Relaxed structures: Ca3Cu2O5

In Ca3Cu2O5, every Ca atom was replaced by Mg, Zn, Cd or Pb. Each began in the structure of Ca3Cu2O5, and the atoms and the lattice relaxed within its symmetry.

Ca3Cu2O5 (Immm), relaxed in r2SCAN (VASP):
{"group": "Immm", "cell": {"a": 3.221, "b": 3.809, "c": 19.854}, "sites": [["Ca", "2a", 0, 0, 0], ["Ca", "4i", 0, 0, 0.1879], ["Cu", "4i", 0, 0, 0.4026], ["O", "2c", 0, 0, 0.5], ["O", "4i", 0, 0, 0.3048], ["O", "4j", 0, 0.5, 0.4037]]}

Ca3Cu2O5 (Immm), relaxed in PBEsol (VASP):
{"group": "Immm", "cell": {"a": 3.203, "b": 3.794, "c": 19.707}, "sites": [["Ca", "2a", 0, 0, 0], ["Ca", "4i", 0, 0, 0.1879], ["Cu", "4i", 0, 0, 0.4024], ["O", "2c", 0, 0, 0.5], ["O", "4i", 0, 0, 0.3044], ["O", "4j", 0, 0.5, 0.4035]]}

Mg3Cu2O5 (Immm), unstable to distortion according to a learned potential, relaxed in r2SCAN (VASP):
{"group": "Immm", "cell": {"a": 2.883, "b": 3.687, "c": 18.733}, "sites": [["Cu", "4i", 0, 0, 0.3991], ["Mg", "2a", 0, 0, 0], ["Mg", "4i", 0, 0, 0.1921], ["O", "2c", 0, 0, 0.5], ["O", "4i", 0, 0, 0.2981], ["O", "4j", 0, 0.5, 0.4003]]}

Mg3Cu2O5 (Immm), unstable to distortion according to a learned potential, relaxed in PBEsol (VASP):
{"group": "Immm", "cell": {"a": 2.889, "b": 3.689, "c": 18.715}, "sites": [["Cu", "4i", 0, 0, 0.3992], ["Mg", "2a", 0, 0, 0], ["Mg", "4i", 0, 0, 0.1917], ["O", "2c", 0, 0, 0.5], ["O", "4i", 0, 0, 0.2983], ["O", "4j", 0, 0.5, 0.4004]]}

Zn3Cu2O5 (Immm), unstable to distortion according to a learned potential, relaxed in PBEsol (VASP):
{"group": "Immm", "cell": {"a": 2.866, "b": 3.733, "c": 18.682}, "sites": [["Cu", "4i", 0, 0, 0.3989], ["O", "2c", 0, 0, 0.5], ["O", "4i", 0, 0, 0.2976], ["O", "4j", 0, 0.5, 0.3999], ["Zn", "2a", 0, 0, 0], ["Zn", "4i", 0, 0, 0.1926]]}

Cd3Cu2O5 (Immm), unstable to distortion according to a learned potential, relaxed in PBEsol (VASP):
{"group": "Immm", "cell": {"a": 3.141, "b": 3.789, "c": 19.786}, "sites": [["Cd", "2a", 0, 0, 0], ["Cd", "4i", 0, 0, 0.1899], ["Cu", "4i", 0, 0, 0.4025], ["O", "2c", 0, 0, 0.5], ["O", "4i", 0, 0, 0.3047], ["O", "4j", 0, 0.5, 0.4033]]}

Pb3Cu2O5 (Immm), unstable to distortion according to a learned potential, relaxed in PBEsol (VASP):
{"group": "Immm", "cell": {"a": 3.478, "b": 3.946, "c": 20.783}, "sites": [["Cu", "4i", 0, 0, 0.4063], ["O", "2c", 0, 0, 0.5], ["O", "4i", 0, 0, 0.3143], ["O", "4j", 0, 0.5, 0.4038], ["Pb", "2a", 0, 0, 0], ["Pb", "4i", 0, 0, 0.1864]]}

Cd3Cu2O5 (Immm), held on the lattice of Ca3Cu2O5, relaxed in r2SCAN (VASP):
{"group": "Immm", "cell": {"a": 3.221, "b": 3.809, "c": 19.854}, "sites": [["Cd", "2a", 0, 0, 0], ["Cd", "4i", 0, 0, 0.1897], ["Cu", "4i", 0, 0, 0.4025], ["O", "2c", 0, 0, 0.5], ["O", "4i", 0, 0, 0.3046], ["O", "4j", 0, 0.5, 0.4033]]}

Cd3Cu2O5 (Immm), held on the lattice of Ca3Cu2O5, relaxed in PBEsol (VASP):
{"group": "Immm", "cell": {"a": 3.203, "b": 3.794, "c": 19.707}, "sites": [["Cd", "2a", 0, 0, 0], ["Cd", "4i", 0, 0, 0.1896], ["Cu", "4i", 0, 0, 0.4023], ["O", "2c", 0, 0, 0.5], ["O", "4i", 0, 0, 0.3044], ["O", "4j", 0, 0.5, 0.4032]]}
